Relaxed structures: Pd(111) on Al2O3(0001) (corundum structure)

The metal film is strained to fit the substrate, and the learned potential PET-MAD placed it. DFT then relaxed the substrate's upper half and the film's two nearest planes, with the rest of the film rigid.

The substrate's slab alone (32 Al and 48 O atoms), relaxed in r2SCAN+rVV10:
80
Lattice="9.5042 0 0 -4.7521 8.2309 0 0 0 27.2893" pbc="T T F"
Al -0.002 2.741 5.5
Al 4.75 2.741 5.5
Al -2.378 6.857 5.5
Al 2.374 6.857 5.5
O 1.569 0.101 5.658
O 6.321 0.101 5.658
O 3.876 1.307 5.658
O 8.628 1.307 5.658
O 1.678 2.702 5.659
O 6.43 2.702 5.659
O -0.807 4.216 5.658
O 3.945 4.216 5.658
O 1.5 5.422 5.658
O 6.252 5.422 5.658
O -0.698 6.817 5.659
O 4.054 6.817 5.659
Al 2.375 4.114 6.536
Al 7.127 4.114 6.536
Al -0.002 8.229 6.536
Al 4.75 8.229 6.536
Al 2.375 1.37 6.803
Al 7.127 1.37 6.803
Al -0.001 5.486 6.803
Al 4.751 5.486 6.803
O 0.735 1.281 7.804
O 5.487 1.281 7.804
O -1.635 2.836 7.804
O 3.117 2.836 7.804
O 0.897 4.111 7.804
O 5.649 4.111 7.804
O -1.641 5.396 7.804
O 3.111 5.396 7.804
O -4.011 6.952 7.804
O 0.742 6.952 7.804
O -1.479 8.226 7.804
O 3.273 8.226 7.804
Al 0 2.744 8.661
Al 4.752 2.744 8.661
Al -2.376 6.859 8.661
Al 2.376 6.859 8.661
Al 0 -0.001 9.115
Al 4.752 -0.001 9.115
Al -2.376 4.115 9.115
Al 2.376 4.115 9.115
O -0.735 1.459 9.988
O 4.017 1.459 9.988
O 1.478 2.749 9.988
O 6.23 2.749 9.988
O -0.745 4.021 9.988
O 4.007 4.021 9.988
O -3.111 5.575 9.988
O 1.641 5.575 9.988
O -0.898 6.864 9.988
O 3.854 6.864 9.988
O -3.121 8.136 9.988
O 1.631 8.136 9.988
Al 2.375 1.371 10.989
Al 7.127 1.371 10.989
Al -0.001 5.486 10.989
Al 4.751 5.486 10.989
Al -0.001 2.742 11.26
Al 4.751 2.742 11.26
Al -2.377 6.858 11.26
Al 2.375 6.858 11.26
O 3.07 0.039 12.133
O 7.823 0.039 12.133
O 0.874 1.434 12.133
O 5.626 1.434 12.133
O 3.18 2.639 12.133
O 7.932 2.639 12.133
O 0.694 4.155 12.133
O 5.447 4.155 12.133
O -1.502 5.549 12.133
O 3.25 5.549 12.133
O 0.804 6.754 12.133
O 5.556 6.754 12.133
Al 2.375 4.114 12.28
Al 7.127 4.114 12.28
Al -0.001 8.23 12.28
Al 4.751 8.23 12.28

The strained film alone (52 Pd atoms), relaxed in r2SCAN+rVV10:
52
Lattice="9.5042 0 0 -4.7521 8.2309 0 0 0 27.2893" pbc="T T F"
Pd 8.104 0.262 14.338
Pd 1.159 0.896 14.338
Pd 3.718 1.529 14.338
Pd 6.277 2.162 14.338
Pd -0.669 2.795 14.338
Pd 1.89 3.428 14.338
Pd 4.449 4.061 14.338
Pd -2.496 4.694 14.338
Pd 0.062 5.328 14.338
Pd 2.621 5.961 14.338
Pd 5.18 6.594 14.338
Pd -1.765 7.227 14.338
Pd 0.794 7.86 14.338
Pd 4.084 0.052 16.677
Pd 6.643 0.685 16.677
Pd -0.302 1.318 16.677
Pd 2.257 1.951 16.677
Pd 4.816 2.585 16.677
Pd 7.374 3.218 16.677
Pd 0.429 3.851 16.677
Pd 2.988 4.484 16.677
Pd 5.547 5.117 16.677
Pd -1.399 5.75 16.677
Pd 1.16 6.383 16.677
Pd 3.719 7.017 16.677
Pd -3.226 7.65 16.677
Pd 2.623 0.475 19.021
Pd 5.182 1.109 19.021
Pd 7.741 1.742 19.021
Pd 0.796 2.375 19.021
Pd 3.354 3.008 19.021
Pd 5.913 3.641 19.021
Pd -1.032 4.274 19.021
Pd 1.527 4.907 19.021
Pd 4.086 5.541 19.021
Pd -2.86 6.174 19.021
Pd -0.301 6.807 19.021
Pd 2.258 7.44 19.021
Pd 4.817 8.073 19.021
Pd 8.106 0.264 21.268
Pd 1.161 0.898 21.268
Pd 3.72 1.531 21.268
Pd 6.279 2.164 21.268
Pd -0.667 2.797 21.268
Pd 1.892 3.43 21.268
Pd 4.451 4.063 21.268
Pd -2.494 4.696 21.268
Pd 0.065 5.33 21.268
Pd 2.623 5.963 21.268
Pd 5.182 6.596 21.268
Pd -1.763 7.229 21.268
Pd 0.796 7.862 21.268
